Relaxed structures from a DFT study of these cases:
- an O vacancy near the interface of amorphous Al2O3 on amorphous InGaZn4O7
- an O vacancy with 2 N in place of 2 O beside it near the interface of amorphous Al2O3 on amorphous InGaZn4O7

They can include metastable forms and reference structures, such as a clean host or a free molecule. Learned potentials proposed many of the starting structures, and made any amorphous part.

A periodic cell (Al52Ga11In11N2O152Zn44), relaxed in HSE06:
272
Lattice="11 0 0 0 11 0 0 0 25.5228" pbc="T T T"
Al 3.622 1.345 0.006
Zn 3.538 4.383 0.037
Zn 0.556 1.353 0.19
O 5.498 3.899 0.168
O 8.549 7.745 0.154
Al 10.675 4.582 0.32
Zn 2.199 7.02 0.415
Zn 10.496 7.909 0.431
Zn 5.079 8.63 0.37
Ga 6.63 0.478 0.504
O 6.984 9.708 0.557
In 7.554 5.806 0.676
O 3.195 8.865 0.757
Zn 8.608 2.259 1.421
O 2.976 5.613 1.4
O 5.991 7.186 1.403
O 3.957 1.843 1.667
O 10.427 1.533 1.814
O 7.759 3.952 2.046
O 6.863 1.335 2.101
O 10.859 4.466 2.103
O 0.878 7.597 2.082
In 7.74 8.439 2.097
In 5.709 3.174 2.266
Zn 4.448 6.501 2.372
O 8.614 6.559 2.52
Zn 1.356 5.68 2.566
Zn 2.378 8.925 2.614
Zn 10.76 10.873 2.814
O 9.538 9.345 2.92
O 1.702 10.703 2.931
Ga 3.066 0.957 3.046
Zn 0.33 2.768 3.137
O 4.825 4.842 3.29
Zn 10.497 7.697 3.527
In 8.928 4.8 3.611
O 3.799 7.918 3.594
O 6.96 9.58 3.613
O 2.178 2.446 3.767
O 4.394 0.016 3.873
Zn 6.302 0.645 3.877
O 5.604 2.532 4.341
O 1.955 5.476 4.432
Zn 5.31 8.909 4.433
Ga 8.639 9.993 4.567
O 10.192 3.362 4.661
In 3.396 3.847 4.672
O 10.285 0.13 4.775
Zn 5.749 5.651 4.797
O 0.895 8.377 4.852
O 9.95 6.28 4.962
Zn 2.591 7.348 5.046
O 7.705 0.42 5.345
O 7.581 4.987 5.261
Zn 0.938 10.283 5.401
O 6.308 7.313 5.516
In 0.369 4.809 5.686
O 8.887 8.584 5.734
Zn 4.249 0.358 5.785
Zn 9.428 1.536 5.917
Ga 8.082 6.825 5.872
O 4.665 4.588 6.076
In 6.452 3.186 6.184
O 5.211 9.71 6.198
O 2.42 0.158 6.302
O 1.805 3.544 6.577
In 10.691 7.898 6.564
O 3.238 7.816 6.793
Zn 6.697 10.794 6.924
O 5.395 1.43 7.006
Zn 1.535 1.643 7.039
O 8.212 2.453 7.157
Zn 5.276 8.073 7.189
O 0.532 6.145 7.347
O 0.622 9.511 7.408
O 10.707 1.444 7.572
O 8.693 6.858 7.691
Zn 2.668 9.543 7.685
Zn 4.7 5.075 7.977
Zn 2.349 6.775 8.128
O 6.272 4.023 8.202
Ga 1.962 3.855 8.444
Zn 9.725 2.84 8.55
O 5.583 6.758 8.549
O 6.871 9.698 8.492
Zn 4.276 1.238 8.576
Zn 0.021 10.845 8.665
Zn 7.054 2.358 8.812
Zn 10.193 5.704 8.84
O 2.57 2.154 8.863
O 3.06 5.178 8.899
Zn 7.286 5.615 8.869
O 3.858 10.387 9.031
In 8.369 8.467 9.148
O 0.335 3.98 9.27
O 8.773 4.456 9.4
O 2.221 8.07 9.537
O 9.537 10.103 9.742
O 5.734 1.418 9.936
O 8.614 2.013 10.128
O 10.377 7.202 10.078
Zn 5.738 10.202 10.07
O 1.182 0.021 10.278
O 7.511 7.076 10.435
Zn 5.47 7.179 10.438
Ga 8.552 0.323 10.834
Ga 1.098 7.318 10.761
In 2.869 9.704 10.814
In 2.172 1.75 10.953
Ga 8.467 3.68 11.15
Zn 0.345 4.456 11.219
O 4.734 8.824 11.228
Ga 5.443 2.528 11.358
O 3.728 3.162 11.427
O 6.662 3.923 11.426
Zn 10.819 9.931 11.371
O 7.192 10.31 11.402
O 1.635 5.806 11.627
Zn 9.041 6.937 11.643
O 9.59 5.008 11.907
O 1.22 8.741 11.944
O 0.647 2.703 12.049
Zn 3.385 5.006 12.02
O 3.29 0.428 12.149
O 4.998 6.146 12.099
O 9.752 0.264 12.248
O 9.464 8.494 12.729
O 8.585 2.603 12.884
Zn 6.566 5.305 12.857
O 5.732 1.624 13.02
Ga 10.26 1.833 13.026
Zn 4.824 7.94 12.994
Zn 7.834 9.523 13.06
Al 4.274 0.663 13.578
Zn 0.169 8.466 13.643
Zn 9.741 5.422 13.871
O 7.976 6.165 13.883
O 3.113 7.678 13.92
Zn 1.399 3.15 13.989
N 2.815 4.486 14.032
Ga 7.213 2.271 14.052
O 6.404 8.369 14.128
Zn 4.387 3.431 14.198
O 4.333 10.041 14.289
O 0.357 1.387 14.388
O 6.322 3.918 14.407
Al 2.274 6.211 14.363
O 10.584 3.886 14.51
O 0.467 6.681 14.467
O 7.235 10.699 14.592
O 1.252 9.738 14.681
Al 2.893 9.129 14.91
O 3.987 1.681 14.993
Al 7.402 7.279 15.142
Al 5.825 9.791 15.275
Al 0.354 0.035 15.476
O 7.912 1.884 15.766
O 9.707 10.328 15.872
Al 8.141 0.159 16.007
Al 6.207 4.604 16.084
O 6.234 6.355 16.146
Al 10.802 3.807 16.205
N 2.349 6.112 16.217
O 8.804 7.609 16.213
O 1.502 3.22 16.336
O 4.62 3.769 16.34
Al 2.878 4.336 16.346
Al 0.59 6.68 16.283
O 5.415 0.131 16.569
O 3.184 8.914 16.579
Al 4.708 1.779 16.735
O 6.402 8.863 16.689
O 10.43 5.468 16.828
O 7.747 4.297 16.881
O 0.858 0.499 17.024
O 0.381 8.268 17.048
Al 9.714 8.905 16.973
O 9.931 2.859 17.318
Al 8.039 2.589 17.481
Al 1.569 1.933 17.594
Al 8.807 5.519 17.633
O 7.764 10.975 17.744
Al 3.268 6.324 17.802
Al 6.271 7.422 17.782
Al 1.964 8.887 17.784
O 3.301 1.559 17.858
O 6.165 2.455 17.95
Al 6.078 10.249 17.987
O 3.014 4.608 18.155
O 4.905 6.468 18.449
O 7.654 6.542 18.525
O 2.329 7.412 18.705
O 9.533 9.466 18.661
O 2.195 10.175 18.918
O 1.085 2.854 19.033
O 5.839 8.785 19.032
O 8.733 1.935 19.092
Al 8.943 0.164 19.231
Al 10.187 3.072 19.167
O 9.222 4.635 19.164
O 5.137 0.191 19.339
Al 3.376 0.468 19.289
Al 5.739 3.003 19.577
Al 2.48 4.083 19.753
O 6.424 4.617 20.006
O 3.963 2.957 20.141
O 1.076 5.366 20.073
Al 5.176 5.849 20.103
Al 9.973 8.568 20.086
Al 8.106 5.63 20.151
O 10.661 0.315 20.276
O 0.685 8.488 20.26
Al 1.89 7.066 20.388
O 9.224 7.072 20.42
Al 1.175 10.229 20.465
O 7.785 10.77 20.549
Al 5 8.603 20.574
O 3.57 5.489 20.659
O 2.471 0.479 20.841
Al 6.146 0.308 20.881
O 10.463 3.069 20.993
O 3.292 8.31 21.009
O 6.028 2.056 21.07
O 5.844 7.11 21.162
Al 0.452 4.458 21.426
O 5.317 9.941 21.647
Al 10.746 1.464 21.698
O 9.521 9.213 21.676
Al 4.45 2.561 21.843
O 2.085 3.83 21.933
O 8.354 5.564 21.997
O 1.819 6.647 22.154
Al 9.014 7.316 22.173
Al 8.415 10.501 22.239
O 0.924 10.157 22.398
O 9.238 1.135 22.547
Al 3.255 5.312 22.492
Al 2.368 0.355 22.619
O 4.04 1.121 22.768
O 4.712 4.043 22.806
Al 2.99 8.046 22.774
O 1.088 1.668 22.923
O 6.832 0.328 22.951
O 10.721 4.874 22.979
O 7.617 7.937 22.99
Al 5.974 7.196 23.075
O 4.214 6.787 23.151
O 10.429 7.51 23.254
O 7.529 3.383 23.395
Al 8.898 4.618 23.351
Al 10.604 9.327 23.378
Al 5.069 10.532 23.375
Al 7.887 1.667 23.545
O 3.26 9.83 23.466
Al 1.644 3.275 23.732
Al 0.802 6.367 23.666
O 8.943 9.951 23.908
Al 6.021 4.213 24.014
O 2.255 5.06 24.047
O 5.74 8.843 24.076
O 6.556 5.863 24.188
O 1.94 7.857 24.227
Al 7.688 8.874 24.547
O 3.028 2.735 24.715
Al 2.11 9.575 24.984
O 5.045 0.387 25.069
O 0.398 3.175 25.075
O 9.054 4.736 25.127
O 0.291 9.524 25.083
O 7.985 1.466 25.261
O 2.165 0.34 25.389
O 0.33 6.154 25.419
